Relaxed structures from a DFT study of these cases:
- interstitial P in Nb (Im-3m)
- P on Nb's site in Nb (Im-3m)

They can include metastable forms and reference structures, such as a clean host or a free molecule. Learned potentials proposed many of the starting structures, and made any amorphous part.

A periodic cell (216 Nb and 1 P atoms), relaxed in r2SCAN:
217
Lattice="-9.9131 9.9131 9.9131 9.9131 -9.9131 9.9131 9.9131 9.9131 -9.9131" pbc="T T T"
Nb 11.565 8.201 -8.201
Nb 9.898 6.571 -6.571
Nb 13.233 6.571 -6.571
Nb 9.891 9.913 -6.601
Nb 8.266 4.954 -4.954
Nb 14.864 4.954 -4.954
Nb 11.565 8.255 -4.958
Nb 11.565 4.943 -4.943
Nb 4.956 8.271 -4.938
Nb 8.267 8.269 -4.937
Nb 4.956 11.555 -4.938
Nb 6.624 3.317 -3.317
Nb 9.914 3.305 -3.305
Nb 13.216 3.305 -3.305
Nb 16.507 3.317 -3.317
Nb 3.3 6.62 -3.3
Nb 6.609 6.617 -3.296
Nb 9.917 6.613 -3.293
Nb 3.305 9.913 -3.287
Nb 6.614 9.913 -3.287
Nb 3.3 13.206 -3.3
Nb 6.609 13.209 -3.296
Nb 5.087 1.727 -1.727
Nb 8.325 1.672 -1.672
Nb 11.565 1.661 -1.661
Nb 14.806 1.672 -1.672
Nb 18.044 1.727 -1.727
Nb 8.262 8.266 -1.651
Nb 8.262 11.56 -1.651
Nb 4.951 4.976 -1.644
Nb 8.262 4.975 -1.642
Nb 11.565 4.972 -1.646
Nb 1.652 8.259 -1.644
Nb 4.956 8.263 -1.647
Nb 1.652 11.567 -1.644
Nb 4.956 11.564 -1.647
Nb 4.951 14.85 -1.644
P 1.652 0 0
Nb 3.948 0 0
Nb 6.802 0 0
Nb 9.949 0 0
Nb 13.182 0 0
Nb 16.328 0 0
Nb 19.183 0 0
Nb 3.326 3.312 0
Nb 6.657 3.338 0
Nb 9.933 3.332 0
Nb 13.198 3.332 0
Nb 16.473 3.338 0
Nb 0.006 6.61 0
Nb 3.298 6.61 0
Nb 6.604 6.626 0
Nb 9.912 6.626 0
Nb 3.307 9.913 0
Nb 6.609 9.913 0
Nb 9.91 9.913 0
Nb 0.006 13.217 0
Nb 3.298 13.217 0
Nb 6.604 13.201 0
Nb -1.646 4.976 1.644
Nb 4.951 4.976 1.644
Nb 8.262 4.975 1.642
Nb 11.565 4.972 1.646
Nb 1.652 8.259 1.644
Nb 4.956 8.263 1.647
Nb 1.652 11.567 1.644
Nb 4.956 11.564 1.647
Nb -1.646 14.85 1.644
Nb 4.951 14.85 1.644
Nb 5.087 -1.727 1.727
Nb 8.325 -1.672 1.672
Nb 11.565 -1.661 1.661
Nb 14.806 -1.672 1.672
Nb 18.044 -1.727 1.727
Nb 1.652 1.712 1.712
Nb 5.087 1.727 1.727
Nb 8.325 1.672 1.672
Nb 11.565 1.661 1.661
Nb 14.806 1.672 1.672
Nb 18.044 1.727 1.727
Nb 1.652 4.955 1.659
Nb 8.262 8.266 1.651
Nb 8.262 11.56 1.651
Nb 1.652 14.871 1.659
Nb 6.624 -3.317 3.317
Nb 9.914 -3.305 3.305
Nb 13.216 -3.305 3.305
Nb 16.507 -3.317 3.317
Nb 3.326 0 3.312
Nb 6.657 0 3.338
Nb 9.933 0 3.332
Nb 13.198 0 3.332
Nb 16.473 0 3.338
Nb -0.016 3.342 3.342
Nb 3.32 3.342 3.342
Nb 6.624 3.317 3.317
Nb 9.914 3.305 3.305
Nb 13.216 3.305 3.305
Nb 16.507 3.317 3.317
Nb 0.004 6.62 3.3
Nb 3.3 6.62 3.3
Nb 6.609 6.617 3.296
Nb 9.917 6.613 3.293
Nb -0.001 9.913 3.287
Nb 3.305 9.913 3.287
Nb 6.614 9.913 3.287
Nb 0.004 13.206 3.3
Nb 3.3 13.206 3.3
Nb 6.609 13.209 3.296
Nb 11.565 -4.943 4.943
Nb 11.565 4.943 4.943
Nb -1.651 8.271 4.938
Nb 1.652 8.267 4.941
Nb 4.956 8.271 4.938
Nb 8.267 8.269 4.937
Nb -1.651 11.555 4.938
Nb 1.652 11.56 4.941
Nb 4.956 11.555 4.938
Nb 8.266 -4.954 4.954
Nb 14.864 -4.954 4.954
Nb 4.951 -1.644 4.976
Nb 8.262 -1.642 4.975
Nb 11.565 -1.646 4.972
Nb -1.646 1.644 4.976
Nb 4.951 1.644 4.976
Nb 8.262 1.642 4.975
Nb 11.565 1.646 4.972
Nb 1.652 1.659 4.955
Nb -1.647 4.959 4.959
Nb 1.652 4.97 4.97
Nb 4.951 4.959 4.959
Nb 8.266 4.954 4.954
Nb 14.864 4.954 4.954
Nb 11.565 8.255 4.958
Nb 9.898 -6.571 6.571
Nb 13.233 -6.571 6.571
Nb 3.3 -3.3 6.62
Nb 6.609 -3.296 6.617
Nb 9.917 -3.293 6.613
Nb 0.006 0 6.61
Nb 3.298 0 6.61
Nb 6.604 0 6.626
Nb 9.912 0 6.626
Nb 0.004 3.3 6.62
Nb 3.3 3.3 6.62
Nb 6.609 3.296 6.617
Nb 9.917 3.293 6.613
Nb -3.289 6.596 6.596
Nb 0.001 6.608 6.608
Nb 3.303 6.608 6.608
Nb 6.594 6.596 6.596
Nb 9.898 6.571 6.571
Nb 13.233 6.571 6.571
Nb -6.587 9.913 6.601
Nb -3.256 9.913 6.575
Nb 0.02 9.913 6.581
Nb 3.285 9.913 6.581
Nb 6.56 9.913 6.575
Nb 9.891 9.913 6.601
Nb 11.565 -8.201 8.201
Nb -4.826 8.186 8.186
Nb -1.589 8.241 8.241
Nb 4.893 8.241 8.241
Nb 8.13 8.186 8.186
Nb 11.565 8.201 8.201
Nb 11.565 -4.958 8.255
Nb 4.956 -4.938 8.271
Nb 8.267 -4.937 8.269
Nb 8.262 -1.651 8.266
Nb 1.652 -1.644 8.259
Nb 4.956 -1.647 8.263
Nb 1.652 1.644 8.259
Nb 4.956 1.647 8.263
Nb 8.262 1.651 8.266
Nb -1.651 4.938 8.271
Nb 1.652 4.941 8.267
Nb 4.956 4.938 8.271
Nb 8.267 4.937 8.269
Nb 11.565 4.958 8.255
Nb 1.652 8.252 8.252
Nb 9.891 -6.601 9.913
Nb 3.305 -3.287 9.913
Nb 6.614 -3.287 9.913
Nb 3.307 0 9.913
Nb 6.609 0 9.913
Nb 9.91 0 9.913
Nb -0.001 3.287 9.913
Nb 3.305 3.287 9.913
Nb 6.614 3.287 9.913
Nb -6.587 6.601 9.913
Nb -3.256 6.575 9.913
Nb 0.02 6.581 9.913
Nb 3.285 6.581 9.913
Nb 6.56 6.575 9.913
Nb 9.891 6.601 9.913
Nb 4.956 -4.938 11.555
Nb 8.262 -1.651 11.56
Nb 1.652 -1.644 11.567
Nb 4.956 -1.647 11.564
Nb 1.652 1.644 11.567
Nb 4.956 1.647 11.564
Nb 8.262 1.651 11.56
Nb -1.651 4.938 11.555
Nb 1.652 4.941 11.56
Nb 4.956 4.938 11.555
Nb 3.3 -3.3 13.206
Nb 6.609 -3.296 13.209
Nb 0.006 0 13.217
Nb 3.298 0 13.217
Nb 6.604 0 13.201
Nb 0.004 3.3 13.206
Nb 3.3 3.3 13.206
Nb 6.609 3.296 13.209
Nb 4.951 -1.644 14.85
Nb -1.646 1.644 14.85
Nb 4.951 1.644 14.85
Nb 1.652 1.659 14.871

A periodic cell (215 Nb and 1 P atoms), relaxed in r2SCAN:
216
Lattice="-9.9131 9.9131 9.9131 9.9131 -9.9131 9.9131 9.9131 9.9131 -9.9131" pbc="T T T"
Nb 8.286 8.286 -8.286
Nb 6.601 6.601 -6.601
Nb 9.913 6.619 -6.619
Nb 6.619 9.913 -6.619
Nb 4.957 4.957 -4.957
Nb 8.259 4.96 -4.96
Nb 11.567 4.96 -4.96
Nb 4.96 8.259 -4.96
Nb 8.265 8.265 -4.982
Nb 4.96 11.567 -4.96
Nb 3.313 3.313 -3.313
Nb 6.607 3.302 -3.302
Nb 9.913 3.304 -3.304
Nb 13.219 3.302 -3.302
Nb 3.302 6.607 -3.302
Nb 6.611 6.611 -3.306
Nb 9.913 6.613 -3.314
Nb 3.304 9.913 -3.304
Nb 6.613 9.913 -3.314
Nb 3.302 13.219 -3.302
Nb 8.256 1.653 -1.653
Nb 11.57 1.653 -1.653
Nb 4.953 4.953 -1.654
Nb 8.26 4.957 -1.653
Nb 11.566 4.957 -1.653
Nb 1.653 8.256 -1.653
Nb 4.957 8.26 -1.653
Nb 8.26 8.26 -1.657
Nb 1.653 11.57 -1.653
Nb 4.957 11.566 -1.653
Nb 1.627 1.627 -1.627
Nb 4.931 1.648 -1.648
Nb 14.895 1.648 -1.648
Nb 1.648 4.931 -1.648
Nb 1.648 14.895 -1.648
P 0 0 0
Nb 3.273 0 0
Nb 6.605 0 0
Nb 9.913 0 0
Nb 13.221 0 0
Nb 16.553 0 0
Nb 0 3.273 0
Nb 3.294 3.294 0
Nb 6.599 3.3 0
Nb 9.913 3.304 0
Nb 13.227 3.3 0
Nb 0 6.605 0
Nb 3.3 6.599 0
Nb 6.609 6.609 0
Nb 9.913 6.609 0
Nb 0 9.913 0
Nb 3.304 9.913 0
Nb 6.609 9.913 0
Nb 0 13.221 0
Nb 3.3 13.227 0
Nb 0 16.553 0
Nb 1.627 -1.627 1.627
Nb 4.931 -1.648 1.648
Nb 14.895 -1.648 1.648
Nb -1.627 1.627 1.627
Nb 1.627 1.627 1.627
Nb 4.931 1.648 1.648
Nb 14.895 1.648 1.648
Nb -1.648 4.931 1.648
Nb 1.648 4.931 1.648
Nb -1.648 14.895 1.648
Nb 1.648 14.895 1.648
Nb 8.256 -1.653 1.653
Nb 11.57 -1.653 1.653
Nb 8.256 1.653 1.653
Nb 11.57 1.653 1.653
Nb 4.953 4.953 1.654
Nb 8.26 4.957 1.653
Nb 11.566 4.957 1.653
Nb -1.653 8.256 1.653
Nb 1.653 8.256 1.653
Nb 4.957 8.26 1.653
Nb 8.26 8.26 1.657
Nb -1.653 11.57 1.653
Nb 1.653 11.57 1.653
Nb 4.957 11.566 1.653
Nb 3.313 -3.313 3.313
Nb 6.607 -3.302 3.302
Nb 9.913 -3.304 3.304
Nb 13.219 -3.302 3.302
Nb 0 0 3.273
Nb 3.294 0 3.294
Nb 6.599 0 3.3
Nb 9.913 0 3.304
Nb 13.227 0 3.3
Nb -3.313 3.313 3.313
Nb 0 3.294 3.294
Nb 3.313 3.313 3.313
Nb 6.607 3.302 3.302
Nb 9.913 3.304 3.304
Nb 13.219 3.302 3.302
Nb -3.302 6.607 3.302
Nb 0 6.599 3.3
Nb 3.302 6.607 3.302
Nb 6.611 6.611 3.306
Nb 9.913 6.613 3.314
Nb -3.304 9.913 3.304
Nb 0 9.913 3.304
Nb 3.304 9.913 3.304
Nb 6.613 9.913 3.314
Nb -3.302 13.219 3.302
Nb 0 13.227 3.3
Nb 3.302 13.219 3.302
Nb 1.648 -1.648 4.931
Nb -1.648 1.648 4.931
Nb 1.648 1.648 4.931
Nb 4.957 -4.957 4.957
Nb 8.259 -4.96 4.96
Nb 11.567 -4.96 4.96
Nb 4.953 -1.654 4.953
Nb 8.26 -1.653 4.957
Nb 11.566 -1.653 4.957
Nb 4.953 1.654 4.953
Nb 8.26 1.653 4.957
Nb 11.566 1.653 4.957
Nb -4.957 4.957 4.957
Nb -1.654 4.953 4.953
Nb 1.654 4.953 4.953
Nb 4.957 4.957 4.957
Nb 8.259 4.96 4.96
Nb 11.567 4.96 4.96
Nb -4.96 8.259 4.96
Nb -1.653 8.26 4.957
Nb 1.653 8.26 4.957
Nb 4.96 8.259 4.96
Nb 8.265 8.265 4.982
Nb -4.96 11.567 4.96
Nb -1.653 11.566 4.957
Nb 1.653 11.566 4.957
Nb 4.96 11.567 4.96
Nb 6.601 -6.601 6.601
Nb 9.913 -6.619 6.619
Nb 3.302 -3.302 6.607
Nb 6.611 -3.306 6.611
Nb 9.913 -3.314 6.613
Nb 0 0 6.605
Nb 3.3 0 6.599
Nb 6.609 0 6.609
Nb 9.913 0 6.609
Nb -3.302 3.302 6.607
Nb 0 3.3 6.599
Nb 3.302 3.302 6.607
Nb 6.611 3.306 6.611
Nb 9.913 3.314 6.613
Nb -6.601 6.601 6.601
Nb -3.306 6.611 6.611
Nb 0 6.609 6.609
Nb 3.306 6.611 6.611
Nb 6.601 6.601 6.601
Nb 9.913 6.619 6.619
Nb -6.619 9.913 6.619
Nb -3.314 9.913 6.613
Nb 0 9.913 6.609
Nb 3.314 9.913 6.613
Nb 6.619 9.913 6.619
Nb 8.286 -8.286 8.286
Nb 4.96 -4.96 8.259
Nb 8.265 -4.982 8.265
Nb 1.653 -1.653 8.256
Nb 4.957 -1.653 8.26
Nb 8.26 -1.657 8.26
Nb -1.653 1.653 8.256
Nb 1.653 1.653 8.256
Nb 4.957 1.653 8.26
Nb 8.26 1.657 8.26
Nb -4.96 4.96 8.259
Nb -1.653 4.957 8.26
Nb 1.653 4.957 8.26
Nb 4.96 4.96 8.259
Nb 8.265 4.982 8.265
Nb -8.286 8.286 8.286
Nb -4.982 8.265 8.265
Nb -1.657 8.26 8.26
Nb 1.657 8.26 8.26
Nb 4.982 8.265 8.265
Nb 8.286 8.286 8.286
Nb 6.619 -6.619 9.913
Nb 3.304 -3.304 9.913
Nb 6.613 -3.314 9.913
Nb 0 0 9.913
Nb 3.304 0 9.913
Nb 6.609 0 9.913
Nb -3.304 3.304 9.913
Nb 0 3.304 9.913
Nb 3.304 3.304 9.913
Nb 6.613 3.314 9.913
Nb -6.619 6.619 9.913
Nb -3.314 6.613 9.913
Nb 0 6.609 9.913
Nb 3.314 6.613 9.913
Nb 6.619 6.619 9.913
Nb 4.96 -4.96 11.567
Nb 1.653 -1.653 11.57
Nb 4.957 -1.653 11.566
Nb -1.653 1.653 11.57
Nb 1.653 1.653 11.57
Nb 4.957 1.653 11.566
Nb -4.96 4.96 11.567
Nb -1.653 4.957 11.566
Nb 1.653 4.957 11.566
Nb 4.96 4.96 11.567
Nb 3.302 -3.302 13.219
Nb 0 0 13.221
Nb 3.3 0 13.227
Nb -3.302 3.302 13.219
Nb 0 3.3 13.227
Nb 3.302 3.302 13.219
Nb 1.648 -1.648 14.895
Nb -1.648 1.648 14.895
Nb 1.648 1.648 14.895
Nb 0 0 16.553
